Relaxed surfaces of CaTiO3 (Pnma)

Miller indices refer to the conventional cell with roughly a = 5.4 Å, b = 7.6 Å, c = 5.4 Å. A slab's termination, or an adsorbate's site, needn't be the most stable one. Unless it was free, the lattice is the bulk crystal's, which may come from another functional.

A (001) slab with OH added as an adsorbate (Ca8HO25Ti8, net moment 1 μB), relaxed in r2SCAN with the first 27 atoms held:
42
Lattice="5.4511 0 0 0 7.6231 0 0 0 25.3097" pbc="T T F"
O 4.447 0.058 6.454
O 4.447 3.753 6.454
O 2.485 5.717 6.948
Ca 0.121 5.717 7.126
Ca 0.151 1.906 7.358
O 2.519 1.906 7.395
Ti 2.966 3.86 7.394
Ti 2.966 7.575 7.394
O 1.032 3.991 8.43
O 1.032 7.444 8.43
O 3.725 4.048 9.024
O 3.725 7.387 9.024
O 5.242 1.906 9.667
Ti 0.083 0.011 10.001
Ti 0.083 3.801 10.001
Ca 2.927 1.906 10.109
Ca 2.527 5.717 10.11
O 0.052 5.717 10.396
O 1.538 0.287 11.138
O 1.538 3.525 11.138
O 4.263 0.287 11.672
O 4.263 3.525 11.672
O 2.778 5.717 12.413
Ca 0.201 1.906 12.7
Ca 5.253 5.717 12.7
Ti 2.808 0.011 12.809
Ti 2.808 3.801 12.809
O 2.602 1.884 13.22
O 1.027 7.406 13.692
O 0.964 4.008 13.774
O 3.709 4.089 14.382
O 3.819 7.307 14.42
O 5.281 1.874 15.16
Ti 0.291 0.045 15.298
Ti 0.072 3.796 15.413
Ca 2.866 2.093 15.646
O 5.229 5.855 15.741
Ca 2.857 5.606 15.959
O 1.72 0.083 16.349
O 1.462 3.854 16.465
O 4.122 3.654 16.921
H 4.592 3.575 17.754

A (001) slab with OH added as an adsorbate (Ca8HO25Ti8, net moment 1 μB), relaxed in r2SCAN with the first 27 atoms held:
42
Lattice="5.4511 0 0 0 7.6231 0 0 0 25.3097" pbc="T T F"
O 4.447 0.058 6.454
O 4.447 3.753 6.454
O 2.485 5.717 6.948
Ca 0.121 5.717 7.126
Ca 0.151 1.906 7.358
O 2.519 1.906 7.395
Ti 2.966 3.86 7.394
Ti 2.966 7.575 7.394
O 1.032 3.991 8.43
O 1.032 7.444 8.43
O 3.725 4.048 9.024
O 3.725 7.387 9.024
O 5.242 1.906 9.667
Ti 0.083 0.011 10.001
Ti 0.083 3.801 10.001
Ca 2.927 1.906 10.109
Ca 2.527 5.717 10.11
O 0.052 5.717 10.396
O 1.538 0.287 11.138
O 1.538 3.525 11.138
O 4.263 0.287 11.672
O 4.263 3.525 11.672
O 2.778 5.717 12.413
Ca 0.201 1.906 12.7
Ca 5.253 5.717 12.7
Ti 2.808 0.011 12.809
Ti 2.808 3.801 12.809
O 2.516 1.898 13.154
O 1 4.062 13.806
O 1.019 7.34 13.79
O 3.761 4.007 14.372
O 3.77 7.434 14.389
O 5.368 1.859 15.22
Ti 0.256 7.509 15.402
Ca 2.856 1.95 15.503
Ti 0.208 3.914 15.47
Ca 2.863 5.696 15.707
O 5.2 5.739 15.9
O 1.707 0.055 16.382
O 1.688 3.789 16.392
O 4.501 2.88 16.938
H 5.162 2.586 17.579

A (001) slab with OH added as an adsorbate (Ca8HO25Ti8, net moment 1 μB), relaxed in HSE06+D4 with the first 27 atoms held:
42
Lattice="5.4511 0 0 0 7.6231 0 0 0 25.3097" pbc="T T F"
O 4.447 0.058 6.454
O 4.447 3.753 6.454
O 2.485 5.717 6.948
Ca 0.121 5.717 7.126
Ca 0.151 1.906 7.358
O 2.519 1.906 7.395
Ti 2.966 3.86 7.394
Ti 2.966 7.575 7.394
O 1.032 3.991 8.43
O 1.032 7.444 8.43
O 3.725 4.048 9.024
O 3.725 7.387 9.024
O 5.242 1.906 9.667
Ti 0.083 0.011 10.001
Ti 0.083 3.801 10.001
Ca 2.927 1.906 10.109
Ca 2.527 5.717 10.11
O 0.052 5.717 10.396
O 1.538 0.287 11.138
O 1.538 3.525 11.138
O 4.263 0.287 11.672
O 4.263 3.525 11.672
O 2.778 5.717 12.413
Ca 0.201 1.906 12.7
Ca 5.253 5.717 12.7
Ti 2.808 0.011 12.809
Ti 2.808 3.801 12.809
O 2.596 1.928 13.214
O 1.034 4.033 13.687
O 0.97 7.418 13.772
O 3.834 4.15 14.401
O 3.716 7.346 14.362
O 5.281 1.936 15.126
Ti 0.277 3.751 15.263
Ti 0.064 0.037 15.387
Ca 2.849 1.722 15.62
O 5.201 5.568 15.739
Ca 2.826 5.833 15.903
O 1.682 3.738 16.319
O 1.435 7.576 16.432
O 4.115 0.168 16.877
H 4.564 0.235 17.719
